Relaxed point defects in Co7NiSi16 (Fm-3m)

Each is one defect in a periodic cell, named by the atoms that it adds and removes. Nearby atoms may have rearranged, and its site needn't be the most stable one. Unless it was free, the lattice is the bulk crystal's, which may come from another functional.

As in place of one Co atom (AsCo27Ni4Si64), relaxed in r2SCAN:
96
Lattice="0 10.6393 0 -10.6393 0 0 0 0 10.6393" pbc="T T T"
As -10.637 0.001 0.001
Ni -5.318 0.001 0.001
Co -7.984 2.654 0.001
Co -2.651 2.654 0.001
Ni -10.637 5.321 0.001
Co -5.317 5.321 0.001
Co -7.984 7.987 0.001
Co -2.65 7.988 0.001
Si -6.631 1.35 1.349
Si -4.003 1.349 1.349
Si -9.289 4.007 1.349
Si -6.639 3.999 1.328
Si -3.995 3.999 1.328
Si -1.346 4.007 1.349
Si -9.289 6.635 1.349
Si -6.639 6.643 1.328
Si -3.995 6.643 1.329
Si -1.345 6.635 1.349
Si -6.631 9.293 1.349
Si -4.003 9.293 1.349
Si -9.186 1.452 1.452
Si -1.448 1.452 1.452
Si -9.186 9.19 1.451
Si -1.448 9.19 1.452
Co -7.984 0.001 2.654
Co -2.651 0.001 2.654
Co -10.637 2.655 2.654
Co -5.317 2.665 2.664
Co -7.973 5.321 2.664
Co -2.661 5.321 2.664
Co -10.637 7.988 2.654
Co -5.317 7.978 2.664
Si -9.289 1.35 4.006
Si -6.639 1.329 3.999
Si -3.995 1.329 3.999
Si -1.346 1.349 4.006
Si -9.309 3.999 3.999
Si -6.66 3.978 3.978
Si -3.974 3.978 3.978
Si -1.325 3.999 3.999
Si -9.309 6.643 3.999
Si -1.325 6.643 3.999
Si -6.66 6.664 3.978
Si -3.974 6.664 3.977
Si -9.289 9.293 4.006
Si -6.639 9.313 3.999
Si -3.995 9.313 3.999
Si -1.345 9.293 4.006
Ni -10.637 0.001 5.32
Co -5.317 0.002 5.321
Co -7.973 2.665 5.321
Co -2.661 2.665 5.321
Co -10.637 5.321 5.321
Ni -5.317 5.321 5.321
Co -7.973 7.977 5.321
Co -2.661 7.978 5.321
Si -9.289 1.35 6.635
Si -6.639 1.329 6.643
Si -3.995 1.329 6.643
Si -1.345 1.349 6.635
Si -9.309 3.999 6.643
Si -1.325 3.999 6.643
Si -9.309 6.643 6.643
Si -1.325 6.643 6.643
Si -9.289 9.293 6.635
Si -6.639 9.313 6.643
Si -3.995 9.313 6.643
Si -1.345 9.293 6.635
Si -6.66 3.978 6.663
Si -3.974 3.978 6.664
Si -6.66 6.664 6.664
Si -3.974 6.664 6.664
Co -7.984 0.001 7.987
Co -2.65 0.002 7.987
Co -10.637 2.654 7.987
Co -5.317 2.665 7.977
Co -7.973 5.321 7.977
Co -2.661 5.321 7.977
Co -10.637 7.988 7.987
Co -5.317 7.978 7.977
Si -9.186 1.452 9.19
Si -1.448 1.452 9.19
Si -9.186 9.19 9.19
Si -1.448 9.19 9.189
Si -6.631 1.35 9.292
Si -4.003 1.349 9.292
Si -9.289 4.007 9.292
Si -6.639 3.999 9.313
Si -3.995 3.999 9.313
Si -1.345 4.007 9.292
Si -9.289 6.635 9.292
Si -6.639 6.643 9.313
Si -3.995 6.643 9.313
Si -1.345 6.635 9.292
Si -6.631 9.293 9.292
Si -4.003 9.293 9.292

As in place of one Ni atom (AsCo28Ni3Si64), relaxed in r2SCAN:
96
Lattice="0 10.6393 0 -10.6393 0 0 0 0 10.6393" pbc="T T T"
Co -10.637 0.001 0.001
Ni -5.317 0.002 0.001
Co -7.98 2.658 0.001
Co -2.654 2.658 0.001
Ni -10.637 5.321 0.001
Co -5.317 5.321 0.001
Co -7.98 7.984 0.001
Co -2.654 7.984 0.001
Si -9.31 1.328 1.327
Si -6.664 1.339 1.339
Si -3.97 1.34 1.339
Si -1.324 1.328 1.328
Si -9.299 3.974 1.339
Si -6.647 3.992 1.303
Si -3.987 3.992 1.303
Si -1.335 3.975 1.339
Si -9.299 6.668 1.339
Si -6.647 6.651 1.303
Si -3.987 6.651 1.303
Si -1.335 6.668 1.339
Si -9.31 9.314 1.328
Si -6.664 9.303 1.339
Si -3.97 9.303 1.339
Si -1.324 9.314 1.328
Co -7.98 0.001 2.658
Co -2.654 0.001 2.658
Co -10.637 2.658 2.658
Co -5.317 2.664 2.663
Co -7.975 5.321 2.663
Co -2.659 5.321 2.663
Co -10.637 7.984 2.658
Co -5.317 7.979 2.663
Si -6.778 3.86 3.86
Si -3.856 3.861 3.86
Si -6.777 6.782 3.86
Si -3.857 6.781 3.86
Si -9.299 1.339 3.974
Si -6.647 1.303 3.991
Si -3.987 1.304 3.991
Si -1.335 1.339 3.974
Si -9.335 3.992 3.991
Si -1.299 3.991 3.991
Si -9.335 6.651 3.991
Si -1.3 6.651 3.991
Si -9.299 9.303 3.974
Si -6.647 9.339 3.991
Si -3.987 9.339 3.991
Si -1.335 9.303 3.974
Ni -10.637 0.001 5.321
Co -5.317 0.001 5.321
Co -7.975 2.663 5.321
Co -2.659 2.663 5.321
Co -10.637 5.321 5.321
As -5.317 5.321 5.32
Co -7.975 7.979 5.321
Co -2.659 7.979 5.321
Si -9.299 1.339 6.667
Si -6.647 1.303 6.65
Si -3.987 1.304 6.65
Si -1.335 1.339 6.667
Si -9.335 3.992 6.65
Si -1.3 3.991 6.65
Si -9.335 6.651 6.65
Si -1.3 6.651 6.65
Si -9.299 9.303 6.667
Si -6.647 9.339 6.65
Si -3.987 9.339 6.65
Si -1.335 9.303 6.667
Si -6.778 3.86 6.781
Si -3.857 3.861 6.781
Si -6.777 6.782 6.781
Si -3.857 6.781 6.781
Co -7.98 0.001 7.983
Co -2.654 0.001 7.983
Co -10.637 2.658 7.983
Co -5.317 2.663 7.978
Co -7.975 5.321 7.978
Co -2.659 5.321 7.978
Co -10.637 7.984 7.983
Co -5.317 7.979 7.978
Si -9.31 1.328 9.314
Si -6.664 1.339 9.303
Si -3.97 1.339 9.302
Si -1.324 1.328 9.314
Si -9.299 3.975 9.303
Si -6.647 3.991 9.338
Si -3.987 3.991 9.338
Si -1.335 3.975 9.302
Si -9.299 6.668 9.302
Si -6.647 6.651 9.338
Si -3.987 6.651 9.338
Si -1.335 6.668 9.302
Si -9.31 9.314 9.314
Si -6.663 9.303 9.302
Si -3.97 9.303 9.302
Si -1.324 9.314 9.313

As in place of one Si atom (AsCo28Ni4Si63), relaxed in r2SCAN:
96
Lattice="0 10.6393 0 -10.6393 0 0 0 0 10.6393" pbc="T T T"
Ni -5.318 0.004 0.004
Co -2.66 2.663 0.002
Ni -10.634 5.32 0.004
Co -7.975 7.978 0.002
Si -9.314 1.325 1.324
Si -6.666 1.344 1.344
Si -3.974 1.348 1.348
Si -1.328 1.325 1.324
Si -9.294 3.972 1.344
Si -6.645 3.993 1.27
Si -3.989 3.997 1.325
Si -1.342 3.976 1.342
Si -6.641 6.649 1.325
Si -9.29 6.664 1.348
Si -3.987 6.652 1.324
Si -1.339 6.669 1.342
Si -9.314 9.31 1.324
Si -6.662 9.296 1.342
Si -3.969 9.299 1.342
Si -1.325 9.313 1.331
Co -2.66 0.003 2.663
Co -5.316 2.66 2.659
Co -0.003 2.656 2.655
Co -7.978 5.322 2.659
Co -2.653 5.325 2.655
Co -10.635 7.979 2.663
Co -5.313 7.985 2.655
Co -7.983 10.635 2.655
Si -9.294 1.344 3.971
Si -6.645 1.27 3.992
Si -3.989 1.326 3.997
Si -1.342 1.343 3.976
Si -9.368 3.993 3.992
As -6.654 3.984 3.984
Si -3.913 3.976 3.975
Si -1.323 3.994 3.993
Si -9.312 6.649 3.997
Si -6.662 6.725 3.975
Si -3.97 6.668 3.972
Si -1.325 6.65 3.993
Si -9.296 9.296 3.976
Si -6.645 9.315 3.993
Si -3.988 9.313 3.993
Si -1.341 9.297 3.976
Ni -10.634 0.004 5.319
Co -7.978 2.66 5.322
Co -2.653 2.655 5.325
Ni -5.307 5.332 5.331
Co -0.003 5.326 5.325
Co -7.983 7.985 5.325
Co -2.659 7.979 5.319
Co -5.312 10.636 5.325
Si -6.641 1.326 6.649
Si -9.312 3.997 6.649
Si -1.325 3.994 6.65
Si -6.644 9.313 6.65
Si -9.29 1.348 6.663
Si -3.987 1.324 6.651
Si -1.339 1.342 6.668
Si -6.662 3.976 6.724
Si -3.97 3.972 6.668
Si -9.314 6.651 6.651
Si -6.666 6.668 6.668
Si -3.972 6.666 6.666
Si -1.327 6.652 6.651
Si -9.296 9.299 6.669
Si -3.986 9.311 6.651
Si -1.341 9.297 6.662
Co -7.975 0.003 7.978
Co -2.655 -0.001 7.983
Co -10.635 2.663 7.978
Co -5.313 2.656 7.985
Co -7.983 5.325 7.985
Co -2.659 5.319 7.979
Co -5.319 7.979 7.979
Co 0 7.983 7.983
Si -9.314 1.324 9.31
Si -6.662 1.343 9.296
Si -3.969 1.342 9.299
Si -1.325 1.331 9.313
Si -9.296 3.976 9.296
Si -6.645 3.994 9.314
Si -3.988 3.994 9.313
Si -1.341 3.977 9.296
Si -9.296 6.669 9.299
Si -6.644 6.65 9.313
Si -3.986 6.652 9.311
Si -1.342 6.663 9.296
Si -9.307 9.314 9.313
Si -6.661 9.297 9.296
Si -3.975 9.297 9.296
Si -1.325 9.313 9.313
Co -7.983 2.655 10.635
Co -5.312 5.326 10.635
Co -2.655 7.983 10.638
Co 0 10.638 10.638

In in place of one Co atom (Co27InNi4Si64), relaxed in r2SCAN:
96
Lattice="0 10.6393 0 -10.6393 0 0 0 0 10.6393" pbc="T T T"
In -10.637 0.001 0.001
Ni -5.317 0.001 0.001
Co -7.959 2.679 0.001
Co -2.675 2.68 0.001
Ni -10.637 5.321 0.001
Co -5.317 5.321 0.001
Co -7.958 7.963 0.001
Co -2.676 7.963 0.001
Si -6.626 1.35 1.349
Si -4.008 1.35 1.349
Si -9.288 4.012 1.349
Si -6.632 4.006 1.335
Si -4.002 4.006 1.335
Si -1.346 4.012 1.35
Si -9.288 6.63 1.349
Si -6.632 6.636 1.335
Si -4.002 6.636 1.335
Si -1.346 6.63 1.35
Si -6.626 9.292 1.35
Si -4.008 9.292 1.35
Si -9.145 1.493 1.493
Si -1.489 1.493 1.493
Si -9.145 9.149 1.493
Si -1.489 9.149 1.493
Co -7.959 0.001 2.679
Co -2.675 0.001 2.679
Co -10.637 2.68 2.679
Co -5.317 2.669 2.668
Co -7.969 5.321 2.668
Co -2.665 5.321 2.669
Co -10.637 7.962 2.679
Co -5.317 7.973 2.669
Si -9.288 1.35 4.012
Si -6.632 1.336 4.006
Si -4.002 1.336 4.006
Si -1.346 1.35 4.012
Si -9.302 4.006 4.006
Si -6.657 3.981 3.98
Si -3.977 3.981 3.98
Si -1.332 4.007 4.006
Si -9.302 6.636 4.006
Si -1.332 6.636 4.006
Si -6.657 6.661 3.98
Si -3.977 6.661 3.981
Si -9.288 9.292 4.012
Si -6.632 9.306 4.006
Si -4.002 9.306 4.006
Si -1.346 9.292 4.012
Ni -10.637 0.001 5.321
Co -5.317 0.002 5.32
Co -7.969 2.669 5.321
Co -2.665 2.669 5.321
Co -10.636 5.321 5.321
Ni -5.317 5.321 5.321
Co -7.969 7.973 5.321
Co -2.665 7.973 5.321
Si -9.288 1.35 6.629
Si -6.632 1.336 6.636
Si -4.002 1.336 6.635
Si -1.346 1.35 6.629
Si -9.302 4.006 6.635
Si -1.332 4.007 6.635
Si -9.302 6.636 6.635
Si -1.332 6.636 6.635
Si -9.288 9.292 6.63
Si -6.632 9.306 6.635
Si -4.002 9.306 6.635
Si -1.346 9.292 6.629
Si -6.657 3.981 6.661
Si -3.977 3.981 6.661
Si -6.657 6.661 6.661
Si -3.977 6.661 6.661
Co -7.958 0.001 7.962
Co -2.675 0.002 7.962
Co -10.637 2.68 7.962
Co -5.317 2.669 7.973
Co -7.969 5.321 7.973
Co -2.665 5.321 7.972
Co -10.637 7.963 7.962
Co -5.317 7.973 7.972
Si -9.145 1.493 9.148
Si -1.489 1.493 9.148
Si -9.145 9.149 9.149
Si -1.489 9.149 9.148
Si -6.626 1.35 9.292
Si -4.008 1.35 9.292
Si -9.288 4.012 9.292
Si -6.632 4.006 9.306
Si -4.002 4.006 9.306
Si -1.346 4.012 9.292
Si -9.288 6.63 9.292
Si -6.632 6.636 9.306
Si -4.002 6.636 9.306
Si -1.346 6.63 9.292
Si -6.626 9.292 9.292
Si -4.008 9.292 9.292

In in place of one Ni atom (Co28InNi3Si64), relaxed in r2SCAN:
96
Lattice="0 10.6393 0 -10.6393 0 0 0 0 10.6393" pbc="T T T"
Co -10.637 0.001 0.001
Ni -5.317 0.001 0.001
Co -7.984 2.654 0.001
Co -2.65 2.655 0.001
Ni -10.637 5.321 0.001
Co -5.317 5.321 0.001
Co -7.984 7.988 0.001
Co -2.65 7.988 0.001
Si -9.313 1.325 1.324
Si -6.67 1.332 1.331
Si -3.963 1.332 1.331
Si -1.321 1.325 1.324
Si -9.306 3.968 1.331
Si -6.648 3.99 1.299
Si -3.986 3.991 1.299
Si -1.328 3.968 1.331
Si -9.306 6.675 1.331
Si -6.648 6.652 1.299
Si -3.987 6.652 1.299
Si -1.328 6.675 1.331
Si -9.313 9.317 1.324
Si -6.671 9.31 1.331
Si -3.963 9.31 1.331
Si -1.321 9.317 1.324
Co -5.317 2.638 2.637
Co -8.001 5.321 2.637
Co -2.633 5.321 2.637
Co -5.317 8.005 2.637
Co -7.984 0.001 2.654
Co -2.65 0.001 2.654
Co -10.637 2.654 2.654
Co -10.637 7.988 2.654
Si -6.815 3.823 3.823
Si -3.819 3.824 3.823
Si -6.815 6.819 3.823
Si -3.819 6.819 3.823
Si -9.306 1.332 3.967
Si -6.648 1.3 3.99
Si -3.986 1.3 3.99
Si -1.328 1.332 3.967
Si -9.339 3.991 3.99
Si -1.296 3.991 3.99
Si -9.338 6.652 3.99
Si -1.296 6.652 3.99
Si -9.306 9.31 3.967
Si -6.648 9.343 3.99
Si -3.987 9.343 3.99
Si -1.328 9.31 3.967
Ni -10.637 0.001 5.321
Co -5.317 0.002 5.321
Co -8.001 2.638 5.321
Co -2.633 2.638 5.321
Co -10.637 5.321 5.321
In -5.317 5.321 5.321
Co -8 8.005 5.321
Co -2.634 8.004 5.321
Si -9.306 1.332 6.674
Si -6.648 1.3 6.651
Si -3.987 1.3 6.651
Si -1.328 1.332 6.674
Si -9.338 3.991 6.651
Si -1.296 3.991 6.651
Si -9.338 6.652 6.651
Si -1.296 6.652 6.651
Si -9.306 9.31 6.674
Si -6.647 9.343 6.651
Si -3.987 9.343 6.651
Si -1.328 9.31 6.674
Si -6.815 3.823 6.819
Si -3.819 3.823 6.818
Si -6.814 6.819 6.818
Si -3.819 6.819 6.819
Co -7.984 0.001 7.987
Co -2.65 0.001 7.987
Co -5.317 2.637 8.004
Co -10.637 2.654 7.987
Co -8 5.321 8.004
Co -2.634 5.321 8.004
Co -10.637 7.988 7.987
Co -5.317 8.005 8.004
Si -9.313 1.325 9.317
Si -6.671 1.332 9.31
Si -3.963 1.332 9.31
Si -1.321 1.325 9.317
Si -9.306 3.968 9.31
Si -6.648 3.99 9.342
Si -3.987 3.991 9.342
Si -1.328 3.968 9.31
Si -9.306 6.675 9.31
Si -6.648 6.652 9.342
Si -3.987 6.652 9.342
Si -1.328 6.675 9.31
Si -9.313 9.317 9.317
Si -6.671 9.31 9.31
Si -3.963 9.31 9.31
Si -1.321 9.317 9.317

In in place of one Si atom (Co28InNi4Si63), relaxed in r2SCAN:
96
Lattice="0 10.6393 0 -10.6393 0 0 0 0 10.6393" pbc="T T T"
Si -9.316 1.323 1.323
Si -6.666 1.327 1.327
Si -3.937 1.304 1.304
Si -1.325 1.322 1.322
Si -9.312 3.973 1.327
Si -6.648 3.991 1.268
Si -3.976 3.993 1.31
Si -1.343 3.974 1.336
Si -9.335 6.703 1.304
Si -6.646 6.663 1.31
Si -3.988 6.651 1.323
Si -1.345 6.67 1.339
Si -9.317 9.315 1.322
Si -6.665 9.297 1.336
Si -3.969 9.294 1.339
Si -1.327 9.312 1.319
Co -5.237 2.574 2.574
Co -8.065 5.403 2.574
Co -0.008 2.651 2.651
Co -2.65 5.328 2.651
Co -5.312 7.99 2.651
Co -0.011 7.991 2.656
Co -7.988 10.631 2.651
Co -2.648 10.628 2.656
Si -9.312 1.327 3.973
Si -6.648 1.268 3.991
Si -3.976 1.31 3.993
Si -1.343 1.336 3.974
Si -9.371 3.991 3.991
In -6.646 3.994 3.994
Si -3.914 3.969 3.969
Si -1.325 3.992 3.992
Si -9.329 6.663 3.993
Si -6.671 6.725 3.969
Si -3.96 6.68 3.969
Si -1.327 6.655 3.992
Si -9.304 9.297 3.974
Si -6.647 9.314 3.992
Si -3.985 9.313 3.992
Si -1.345 9.295 3.974
Co -2.65 2.651 5.328
Co -0.007 5.327 5.327
Co -7.988 7.99 5.328
Co -2.65 7.99 5.322
Co -5.312 10.633 5.327
Ni -0.013 10.626 5.323
Co -8.065 2.574 5.403
Ni -5.23 5.41 5.41
Si -9.335 1.304 6.703
Si -6.646 1.31 6.663
Si -3.988 1.323 6.651
Si -1.345 1.339 6.67
Si -9.329 3.993 6.663
Si -6.671 3.969 6.725
Si -3.96 3.969 6.68
Si -1.327 3.992 6.655
Si -9.316 6.651 6.651
Si -6.67 6.68 6.68
Si -3.932 6.707 6.707
Si -1.324 6.651 6.651
Si -9.301 9.294 6.67
Si -6.647 9.313 6.655
Si -3.989 9.315 6.651
Si -1.345 9.295 6.672
Co -5.312 2.651 7.99
Co -0.011 2.656 7.991
Co -7.988 5.328 7.99
Co -2.65 5.322 7.99
Co -5.317 7.99 7.99
Co -0.003 7.982 7.982
Co -7.983 10.628 7.991
Co -2.657 10.636 7.982
Si -9.317 1.322 9.315
Si -6.665 1.336 9.297
Si -3.969 1.339 9.294
Si -1.327 1.319 9.312
Si -9.304 3.974 9.297
Si -6.647 3.992 9.314
Si -3.985 3.992 9.313
Si -1.345 3.974 9.295
Si -9.301 6.67 9.294
Si -6.647 6.655 9.313
Si -3.989 6.651 9.315
Si -1.345 6.672 9.295
Si -9.321 9.312 9.312
Si -6.665 9.295 9.295
Si -3.967 9.295 9.295
Si -1.326 9.313 9.313
Co -7.988 2.651 10.631
Co -2.648 2.656 10.628
Co -5.312 5.327 10.633
Ni -0.013 5.323 10.626
Co -7.983 7.991 10.628
Co -2.657 7.982 10.636
Ni -5.316 10.626 10.626
Co -0.002 10.637 10.637

Zn in place of one Co atom (Co27Ni4Si64Zn), relaxed in r2SCAN:
96
Lattice="0 10.6393 0 -10.6393 0 0 0 0 10.6393" pbc="T T T"
Zn -10.637 0.002 0.001
Ni -5.317 0.001 0.001
Co -7.978 2.66 0.001
Co -2.656 2.66 0.001
Ni -10.637 5.321 0.001
Co -5.317 5.321 0.001
Co -7.978 7.982 0.001
Co -2.656 7.982 0.001
Si -6.643 1.348 1.348
Si -3.991 1.349 1.348
Si -9.29 3.995 1.348
Si -6.642 3.997 1.328
Si -3.993 3.997 1.328
Si -1.345 3.995 1.348
Si -9.29 6.647 1.348
Si -6.641 6.646 1.328
Si -3.993 6.646 1.328
Si -1.345 6.647 1.348
Si -6.643 9.294 1.348
Si -3.991 9.294 1.348
Si -9.236 1.403 1.402
Si -1.399 1.403 1.402
Si -9.235 9.24 1.402
Si -1.398 9.24 1.402
Co -7.978 0.001 2.66
Co -2.656 0.002 2.66
Co -10.637 2.66 2.66
Co -5.317 2.665 2.664
Co -7.973 5.321 2.664
Co -2.661 5.321 2.664
Co -10.637 7.982 2.66
Co -5.317 7.977 2.664
Si -9.29 1.348 3.995
Si -6.642 1.329 3.996
Si -3.993 1.329 3.996
Si -1.345 1.349 3.995
Si -9.31 3.997 3.996
Si -6.66 3.978 3.977
Si -3.974 3.978 3.977
Si -1.325 3.997 3.996
Si -9.31 6.646 3.996
Si -1.324 6.646 3.996
Si -6.66 6.664 3.977
Si -3.974 6.664 3.978
Si -9.29 9.294 3.995
Si -6.641 9.314 3.996
Si -3.993 9.314 3.996
Si -1.344 9.294 3.995
Ni -10.637 0.001 5.321
Co -5.317 0.002 5.321
Co -7.973 2.665 5.321
Co -2.661 2.665 5.321
Co -10.636 5.321 5.321
Ni -5.317 5.321 5.321
Co -7.973 7.977 5.321
Co -2.661 7.977 5.321
Si -9.29 1.348 6.647
Si -6.641 1.329 6.645
Si -3.993 1.329 6.645
Si -1.345 1.349 6.647
Si -9.31 3.997 6.645
Si -1.324 3.997 6.645
Si -9.31 6.646 6.645
Si -1.324 6.646 6.645
Si -9.29 9.294 6.647
Si -6.641 9.314 6.645
Si -3.993 9.314 6.645
Si -1.344 9.294 6.647
Si -6.66 3.978 6.664
Si -3.974 3.978 6.664
Si -6.66 6.664 6.664
Si -3.974 6.664 6.664
Co -7.978 0.001 7.982
Co -2.656 0.002 7.982
Co -10.637 2.66 7.982
Co -5.317 2.665 7.977
Co -7.973 5.321 7.977
Co -2.661 5.321 7.977
Co -10.637 7.982 7.982
Co -5.317 7.977 7.977
Si -9.235 1.403 9.239
Si -1.399 1.403 9.239
Si -9.235 9.24 9.239
Si -1.398 9.24 9.239
Si -6.643 1.348 9.293
Si -3.991 1.349 9.293
Si -9.29 3.995 9.293
Si -6.642 3.997 9.313
Si -3.993 3.997 9.313
Si -1.344 3.995 9.293
Si -9.29 6.647 9.293
Si -6.641 6.646 9.313
Si -3.993 6.646 9.313
Si -1.344 6.647 9.293
Si -6.643 9.294 9.293
Si -3.991 9.294 9.293

Zn in place of one Ni atom (Co28Ni3Si64Zn), relaxed in r2SCAN:
96
Lattice="0 10.6393 0 -10.6393 0 0 0 0 10.6393" pbc="T T T"
Co -10.637 0.001 0.001
Ni -5.317 0.001 0.001
Co -7.979 2.659 0.001
Co -2.655 2.659 0.001
Ni -10.637 5.321 0.001
Co -5.317 5.321 0.001
Co -7.98 7.984 0.001
Co -2.655 7.983 0.001
Si -9.311 1.328 1.327
Si -6.663 1.342 1.342
Si -3.971 1.342 1.342
Si -1.324 1.328 1.327
Si -9.296 3.975 1.342
Si -6.646 3.992 1.315
Si -3.988 3.992 1.315
Si -1.338 3.975 1.342
Si -9.296 6.667 1.342
Si -6.646 6.65 1.315
Si -3.988 6.65 1.315
Si -1.338 6.667 1.342
Si -9.311 9.315 1.327
Si -6.663 9.3 1.342
Si -3.971 9.3 1.342
Si -1.324 9.315 1.327
Co -7.979 0.002 2.658
Co -2.655 0.001 2.658
Co -10.637 2.659 2.658
Co -5.317 2.658 2.658
Co -7.98 5.321 2.657
Co -2.654 5.321 2.657
Co -10.637 7.984 2.658
Co -5.317 7.984 2.657
Si -6.724 3.915 3.914
Si -3.91 3.914 3.914
Si -6.724 6.728 3.914
Si -3.91 6.728 3.914
Si -9.296 1.342 3.974
Si -6.646 1.316 3.991
Si -3.988 1.315 3.991
Si -1.338 1.342 3.974
Si -9.323 3.992 3.991
Si -1.311 3.992 3.991
Si -9.323 6.65 3.991
Si -1.311 6.65 3.991
Si -9.296 9.3 3.974
Si -6.646 9.327 3.991
Si -3.988 9.327 3.991
Si -1.338 9.3 3.974
Ni -10.637 0.001 5.321
Co -5.317 0.001 5.32
Co -7.98 2.658 5.321
Co -2.654 2.658 5.321
Co -10.637 5.321 5.32
Zn -5.317 5.321 5.321
Co -7.98 7.984 5.321
Co -2.654 7.984 5.321
Si -6.646 1.315 6.65
Si -3.988 1.315 6.65
Si -9.323 3.992 6.65
Si -1.311 3.992 6.65
Si -9.323 6.65 6.65
Si -1.311 6.65 6.65
Si -6.646 9.327 6.65
Si -3.988 9.327 6.65
Si -9.296 1.342 6.667
Si -1.338 1.342 6.667
Si -6.724 3.915 6.727
Si -3.91 3.914 6.727
Si -6.724 6.728 6.727
Si -3.911 6.728 6.727
Si -9.296 9.3 6.667
Si -1.338 9.3 6.667
Co -7.98 0.002 7.983
Co -2.655 0.001 7.983
Co -10.637 2.659 7.983
Co -5.317 2.658 7.984
Co -7.98 5.321 7.984
Co -2.654 5.321 7.984
Co -10.637 7.984 7.983
Co -5.317 7.984 7.984
Si -9.311 1.328 9.314
Si -6.663 1.342 9.299
Si -3.971 1.342 9.299
Si -1.324 1.328 9.314
Si -9.296 3.975 9.299
Si -6.646 3.992 9.326
Si -3.988 3.992 9.326
Si -1.338 3.975 9.299
Si -9.296 6.667 9.299
Si -6.646 6.65 9.326
Si -3.988 6.65 9.326
Si -1.338 6.667 9.299
Si -9.311 9.315 9.314
Si -6.663 9.3 9.299
Si -3.971 9.3 9.299
Si -1.324 9.314 9.314

Zn in place of one Si atom (Co28Ni4Si63Zn), relaxed in r2SCAN:
96
Lattice="0 10.6393 0 -10.6393 0 0 0 0 10.6393" pbc="T T T"
Co 0 0 0
Si -9.314 1.325 1.325
Si -6.665 1.336 1.336
Si -3.959 1.326 1.326
Si -1.326 1.325 1.325
Si -9.303 3.974 1.336
Si -6.647 3.992 1.331
Si -3.986 3.994 1.321
Si -1.343 3.975 1.341
Si -9.313 6.68 1.326
Si -6.646 6.653 1.321
Si -3.989 6.65 1.324
Si -1.345 6.667 1.342
Si -9.314 9.314 1.325
Si -6.664 9.296 1.341
Si -3.973 9.294 1.342
Si -1.327 9.312 1.324
Co -5.273 2.611 2.611
Co -8.029 5.366 2.611
Co -0.003 2.656 2.656
Co -2.655 5.324 2.656
Co -5.316 7.985 2.656
Co -0.004 7.984 2.658
Co -7.983 10.636 2.656
Co -2.655 10.635 2.658
Si -9.303 1.336 3.974
Si -6.647 1.331 3.992
Si -3.986 1.321 3.994
Si -1.343 1.341 3.975
Si -9.309 3.992 3.992
Zn -6.648 3.991 3.991
Si -3.976 3.972 3.972
Si -1.327 3.992 3.992
Si -1.327 6.649 3.992
Si -9.318 6.653 3.994
Si -6.667 6.663 3.972
Si -3.971 6.669 3.971
Si -9.298 9.296 3.975
Si -6.647 9.313 3.992
Si -3.99 9.313 3.992
Si -1.345 9.294 3.974
Co -2.655 2.656 5.324
Co -0.002 5.322 5.322
Co -7.983 7.985 5.324
Co -2.657 7.983 5.32
Co -5.317 10.637 5.322
Ni -0.007 10.632 5.321
Co -8.029 2.611 5.366
Ni -5.273 5.366 5.366
Si -1.327 3.992 6.649
Si -1.325 6.648 6.648
Si -6.647 9.313 6.649
Si -3.991 9.315 6.648
Si -9.313 1.326 6.68
Si -6.646 1.321 6.653
Si -3.989 1.324 6.65
Si -1.345 1.342 6.667
Si -9.318 3.994 6.653
Si -6.667 3.972 6.663
Si -3.971 3.971 6.669
Si -9.315 6.65 6.65
Si -6.668 6.669 6.669
Si -3.954 6.685 6.685
Si -9.297 9.294 6.667
Si -1.345 9.294 6.667
Co -5.316 2.656 7.985
Co -0.004 2.658 7.984
Co -7.983 5.324 7.985
Co -2.657 5.32 7.983
Co -5.319 7.983 7.983
Co -0.002 7.98 7.98
Co -7.981 10.635 7.984
Co -2.659 10.638 7.98
Si -9.314 1.325 9.314
Si -6.664 1.341 9.296
Si -3.973 1.342 9.294
Si -1.327 1.324 9.312
Si -9.298 3.975 9.296
Si -6.647 3.992 9.313
Si -3.99 3.992 9.313
Si -1.345 3.974 9.294
Si -6.647 6.649 9.313
Si -3.991 6.648 9.315
Si -9.297 6.667 9.294
Si -1.345 6.667 9.294
Si -9.315 9.312 9.312
Si -6.665 9.294 9.294
Si -3.972 9.294 9.294
Si -1.326 9.313 9.313
Co -7.983 2.656 10.636
Co -2.655 2.658 10.635
Co -5.317 5.322 10.637
Ni -0.007 5.321 10.632
Co -7.981 7.984 10.635
Co -2.659 7.98 10.638
Ni -5.318 10.632 10.632
